Relaxed structures: Ti5Ni4P4

In Ti5Ni4P4, one Ni atom in 8 was replaced by Co or Pt. All runs used one cell of 26 atoms, in which the atoms and the lattice relaxed.

Ti5Ni4P4 (started in P-1), relaxed in r2SCAN+rVV10:
{"group": "I4/m", "cell": {"a": 9.715, "c": 3.479}, "sites": [["Ni", "8h", 0.0834, 0.3921, 0.5], ["P", "8h", 0.059, 0.2519, 0], ["Ti", "2a", 0, 0, 0], ["Ti", "8h", 0.1279, 0.7997, 0.5]]}

Ti5Ni4P4 (P-1), relaxed in HSE06:
{"group": "P-1", "cell": {"a": 3.479, "b": 7.075, "c": 7.075, "alpha": 86.53, "beta": 75.77, "gamma": 75.78}, "sites": [["Ni", "2i", 0.1095, 0.4766, 0.3046], ["Ni", "2i", 0.4138, 0.6954, 0.4766], ["P", "2i", 0.0598, 0.191, 0.6896], ["P", "2i", 0.2505, 0.6896, 0.8091], ["Ti", "1a", 0, 0, 0], ["Ti", "2i", 0.2991, 0.0745, 0.3275], ["Ti", "2i", 0.3738, 0.3274, 0.9255]]}

Co substituting for Ni in Ti5Ni4P4 (P-1), 1 in 8, relaxed in r2SCAN:
26
Lattice="0.0004 0.0001 6.9617 -4.8719 -4.8659 -1.7407 4.871 -4.865 1.7407" pbc="T T T"
P -0.579 -7.281 0
Ti -2.923 -6.117 -0.001
Ni -1.058 -4.056 -0.005
Ti 1.245 -7.775 1.74
Ni -0.817 -5.918 1.74
P 2.419 -5.44 1.74
P -2.416 -4.291 1.74
Ni 0.802 -3.819 1.74
Ti -1.242 -1.948 1.74
P -0.567 -7.281 3.481
Ti -2.922 -6.108 3.481
Ni 1.052 -5.668 3.486
Ni -1.056 -4.053 3.485
Ti 2.905 -3.622 3.497
P 0.579 -2.46 3.488
Ti 0.003 -0.007 3.482
Ti 1.246 -7.779 5.221
Ni -0.797 -5.904 5.222
P 2.411 -5.433 5.222
P -2.419 -4.293 5.221
Co 0.811 -3.8 5.221
Ti -1.228 -1.955 5.221
Ti 2.908 -3.622 6.947
Ni 1.052 -5.67 6.957
P 0.58 -2.462 6.954
Ti 0.006 -0.007 6.961

Co substituting for Ni in Ti5Ni4P4 (P-1), 1 in 8, relaxed in PBEsol (doubtful: it relaxed to a cell whose proportions differ from the given one's by over 8%):
26
Lattice="0.0004 0 6.9216 -4.8434 -4.8371 -1.7307 4.8421 -4.8357 1.7306" pbc="T T T"
P -0.577 -7.246 0
Ti -2.906 -6.08 -0.001
Ni -1.053 -4.035 -0.005
Ti 1.238 -7.73 1.73
Ni -0.808 -5.882 1.729
P 2.413 -5.41 1.73
P -2.411 -4.264 1.73
Ni 0.794 -3.795 1.73
Ti -1.235 -1.937 1.731
P -0.566 -7.246 3.461
Ti -2.905 -6.072 3.46
Ni 1.047 -5.632 3.465
Ni -1.052 -4.033 3.465
Ti 2.89 -3.599 3.475
P 0.578 -2.437 3.469
Ti 0.003 -0.006 3.462
Ti 1.238 -7.733 5.191
Ni -0.789 -5.87 5.192
P 2.405 -5.401 5.192
P -2.413 -4.265 5.191
Co 0.799 -3.78 5.191
Ti -1.223 -1.942 5.19
Ni 1.047 -5.634 6.918
Ti 2.893 -3.599 6.909
P 0.579 -2.439 6.914
Ti 0.005 -0.006 6.921

Co substituting for Ni in Ti5Ni4P4 (P-1), 1 in 8, relaxed in r2SCAN+rVV10:
26
Lattice="0.0003 0.0001 6.945 -4.8607 -4.8546 -1.7365 4.8599 -4.8538 1.7365" pbc="T T T"
P -0.577 -7.265 0
Ti -2.915 -6.103 -0.001
Ni -1.053 -4.049 -0.005
Ti 1.243 -7.756 1.736
Ni -0.812 -5.902 1.735
P 2.413 -5.428 1.736
P -2.411 -4.281 1.736
Ni 0.797 -3.812 1.736
Ti -1.24 -1.944 1.736
P -0.566 -7.265 3.473
Ti -2.915 -6.095 3.472
Ni 1.047 -5.653 3.478
Ni -1.052 -4.047 3.477
Ti 2.898 -3.613 3.487
P 0.578 -2.454 3.48
Ti 0.002 -0.007 3.473
Ti 1.244 -7.761 5.209
Ni -0.793 -5.889 5.209
P 2.406 -5.421 5.21
P -2.413 -4.283 5.209
Co 0.806 -3.794 5.209
Ti -1.227 -1.95 5.208
Ni 1.047 -5.655 6.94
Ti 2.902 -3.613 6.931
P 0.579 -2.456 6.938
Ti 0.005 -0.007 6.945

Co substituting for Ni in Ti5Ni4P4 (P-1), 1 in 8, relaxed in HSE06:
26
Lattice="0.0004 0.0004 6.9389 -4.8535 -4.8457 -1.7353 4.8546 -4.8466 1.7347" pbc="T T T"
P -0.583 -7.265 -0.001
Ti -2.907 -6.085 -0.002
Ni -1.067 -4.019 -0.006
Ti 1.231 -7.732 1.733
Ni -0.834 -5.905 1.733
P 2.425 -5.423 1.735
P -2.42 -4.269 1.733
Ni 0.814 -3.795 1.735
Ti -1.224 -1.945 1.733
P -0.564 -7.264 3.47
Ti -2.905 -6.073 3.469
Ni 1.065 -5.663 3.478
Ni -1.066 -4.014 3.474
Ti 2.886 -3.617 3.492
P 0.583 -2.437 3.478
Ti 0.002 -0.009 3.469
Ti 1.232 -7.742 5.204
Ni -0.815 -5.895 5.205
P 2.413 -5.42 5.205
P -2.42 -4.273 5.204
Co 0.832 -3.767 5.204
Ti -1.207 -1.953 5.205
Ni 1.065 -5.665 6.931
Ti 2.89 -3.62 6.918
P 0.587 -2.441 6.93
Ti 0.007 -0.009 6.939

Pt substituting for Ni in Ti5Ni4P4 (P-1), 1 in 8, relaxed in r2SCAN:
26
Lattice="0 0.0004 7.0164 -4.8848 -4.882 -1.7544 4.9243 -4.9213 1.7538" pbc="T T T"
P -0.539 -7.324 0.002
Ti -2.895 -6.134 0.001
Ni -1.09 -4.062 0.025
Ti -1.254 -1.961 1.734
Ti 1.278 -7.842 1.755
Ni -0.8 -5.954 1.758
P 2.458 -5.48 1.754
P -2.43 -4.315 1.754
Ni 0.827 -3.856 1.753
P 0.568 -2.41 3.437
Ti 0.04 -9.794 3.511
P -0.55 -7.338 3.504
Ti -2.924 -6.118 3.505
Ni 1.115 -5.775 3.498
Ni -1.089 -4.055 3.483
Ti 2.973 -3.665 3.487
Ti 1.277 -7.854 5.26
Ni -0.821 -5.97 5.256
P 2.521 -5.569 5.264
P -2.427 -4.313 5.261
Pt 0.842 -3.859 5.263
Ti -1.233 -1.957 5.284
Ti 0.039 -9.79 7.013
Ni 1.119 -5.776 7.028
Ti 2.975 -3.665 7.039
P 0.575 -2.405 7.086

Pt substituting for Ni in Ti5Ni4P4 (P-1), 1 in 8, relaxed in PBEsol (doubtful: it relaxed to a cell whose proportions differ from the given one's by over 8%):
26
Lattice="-0.0001 0.0004 6.9765 -4.855 -4.8533 -1.7444 4.8926 -4.8907 1.7438" pbc="T T T"
P -0.54 -7.288 0.002
Ti -2.877 -6.097 0.002
Ni -1.083 -4.044 0.024
Ti 1.269 -7.796 1.745
Ni -0.79 -5.919 1.748
P 2.45 -5.45 1.744
P -2.425 -4.287 1.744
Ni 0.817 -3.833 1.743
Ti -1.247 -1.95 1.723
P 0.565 -2.386 3.417
Ti 0.038 -9.734 3.491
P -0.551 -7.302 3.484
Ti -2.907 -6.083 3.485
Ni 1.106 -5.734 3.479
Ni -1.082 -4.036 3.463
Ti 2.952 -3.643 3.467
Ti 1.268 -7.806 5.23
Ni -0.81 -5.934 5.226
P 2.512 -5.537 5.233
P -2.419 -4.285 5.231
Pt 0.829 -3.833 5.233
Ti -1.226 -1.944 5.255
Ti 0.037 -9.73 6.973
Ni 1.11 -5.735 6.986
Ti 2.955 -3.643 6.998
P 0.574 -2.383 7.046

Pt substituting for Ni in Ti5Ni4P4 (P-1), 1 in 8, relaxed in r2SCAN+rVV10:
26
Lattice="0 0.0004 6.9997 -4.873 -4.8713 -1.7502 4.9114 -4.9095 1.7496" pbc="T T T"
P -0.539 -7.308 0.002
Ti -2.887 -6.12 0.001
Ni -1.084 -4.057 0.025
P 2.451 -5.468 1.75
Ni 0.821 -3.85 1.749
Ti -1.252 -1.957 1.73
Ti 1.275 -7.823 1.751
Ni -0.795 -5.939 1.754
P -2.425 -4.304 1.75
P 0.567 -2.403 3.428
Ti 0.039 -9.771 3.503
P -0.55 -7.321 3.496
Ti -2.917 -6.105 3.497
Ni 1.108 -5.758 3.489
Ni -1.083 -4.05 3.474
Ti 2.963 -3.656 3.478
Ti 1.274 -7.835 5.247
Ni -0.817 -5.955 5.243
P -2.421 -4.303 5.249
P 2.514 -5.557 5.251
Pt 0.837 -3.85 5.25
Ti -1.231 -1.953 5.272
Ti 0.038 -9.767 6.996
Ni 1.111 -5.759 7.011
Ti 2.966 -3.656 7.022
P 0.574 -2.399 7.07

Pt substituting for Ni in Ti5Ni4P4 (P-1), 1 in 8, relaxed in HSE06:
26
Lattice="0.0003 0.0006 6.9982 -4.8636 -4.8586 -1.7502 4.9065 -4.9012 1.7493" pbc="T T T"
P -0.541 -7.306 0.002
Ti -2.877 -6.098 0.001
Ni -1.095 -4.018 0.024
Ti 1.268 -7.798 1.75
P 2.465 -5.464 1.749
P -2.428 -4.288 1.749
Ni 0.843 -3.83 1.749
Ti -1.235 -1.95 1.731
Ni -0.819 -5.94 1.753
P 0.574 -2.389 3.43
Ti 0.045 -9.752 3.503
P -0.551 -7.318 3.495
Ti -2.91 -6.085 3.495
Ni 1.124 -5.768 3.488
Ni -1.094 -4.01 3.474
Ti 2.955 -3.66 3.481
Ti 1.268 -7.813 5.246
Ni -0.834 -5.953 5.241
P -2.423 -4.288 5.247
Pt 0.847 -3.841 5.249
P 2.522 -5.549 5.251
Ti -1.214 -1.95 5.27
Ti 0.046 -9.748 6.994
Ni 1.128 -5.769 7.009
Ti 2.958 -3.659 7.018
P 0.583 -2.386 7.066
